Tetragonal Hf2SnAs3 from first principles

Hf2SnAs3 was built from Hf2GeAs3 (P-4m2; itself a constructed crystal) by replacing Ge by Sn.

How was it computed?
We optimised the atoms and lattice with plane-wave r2SCAN in our DFT code, keeping the symmetry. For comparison we relaxed it with PBEsol (our DFT code).

Computing times, on virtual CPUs of a shared AMD EPYC server
Method | k-points | One run
r2SCAN (our DFT code) | 10×10×5 | 90 s on 1 CPU
PBEsol (our DFT code) | 10×10×5 | 49 s on 1 CPU
SCAN (VASP) | 10×10×5 | not given
HSE06 (our DFT code) | 8×8×4 | 2.1 min on 4 CPUs
N12-SX (VASP) | 8×8×4 | not given
One run is the wall time to compute the 6-atom cell from scratch, at fixed geometry with those k-points, plus any analysis of its bands, orbitals and charges, which differs between methods. N12-SX (VASP) takes its exact exchange from every second k-point along each axis.

The plasma energy is the unscreened one, from the bands' slopes on the Fermi surface, which was sampled on a fine grid of its own, and not on the k-mesh. It is not the plasmon's energy, which is shifted by transitions between bands. Among metals that have been measured, Drude fits to optical data mostly come within 10% of such values for simple and noble metals. They are up to about 40% lower for transition metals and their compounds, and lower still for strongly correlated ones. The mean over directions is a root mean square, and can be far from the value in any one direction: here the values in the basal plane and along c differ by a factor of up to 2.1. Spin-orbit coupling can matter with Hf: in tests on metals with 5d elements, it lowered the plasma energy by 5% typically and 17% at most. The resistivity is only the part that phonons cause in a perfect, ordered crystal, by the Boltzmann equation with harmonic phonons and no thermal expansion. In tests, half of 74 compounds measured 1.1 to 2 times r2SCAN's value, or 1.2 to 2.1 times PBEsol's, in part from their defects. A quarter measured more, carbides often several times as much, and a few about a third less than was computed. Spin-orbit coupling is left out, and can matter with Hf: in tests with Ta, W, Re, Ir and Pt, leaving it out put the resistivity 4 to 36% low. The mean over directions is the inverse of the mean conductivity, and is near a polycrystal's value.

What does the calculation predict?
Property | r2SCAN | PBEsol
Formation energy (eV/atom) | −0.670 | −0.644
Volume per atom (Å³) | 20.12 | 19.60
Resistivity from phonons at 300 K (mean over directions), in μΩ cm | 34.6 | 32.3
Drude plasma energy (mean over directions), in eV | 4.17 | 4.02

It has no band gap in r2SCAN, and the states at the Fermi level are mainly As p and Hf d. It has none in HSE06 or N12-SX either.

What is known of its stability?
At 0 K, r2SCAN finds no imaginary vibration in a supercell of 192 atoms, though the machine-learned potential SevenNet-0 finds a vibration that is very soft or unstable.

Where are the atoms?
data_Hf2SnAs3
_symmetry_space_group_name_H-M 'P-4m2'
_symmetry_Int_Tables_number 115
_cell_length_a 3.809
_cell_length_b 3.809
_cell_length_c 8.323
_cell_angle_alpha 90
_cell_angle_beta 90
_cell_angle_gamma 90
loop_
_atom_site_label
_atom_site_fract_x
_atom_site_fract_y
_atom_site_fract_z
Sn1 0 0 0
As1 0.5 0.5 0
As2 0.5 0 0.3833
Hf1 0 0.5 0.2827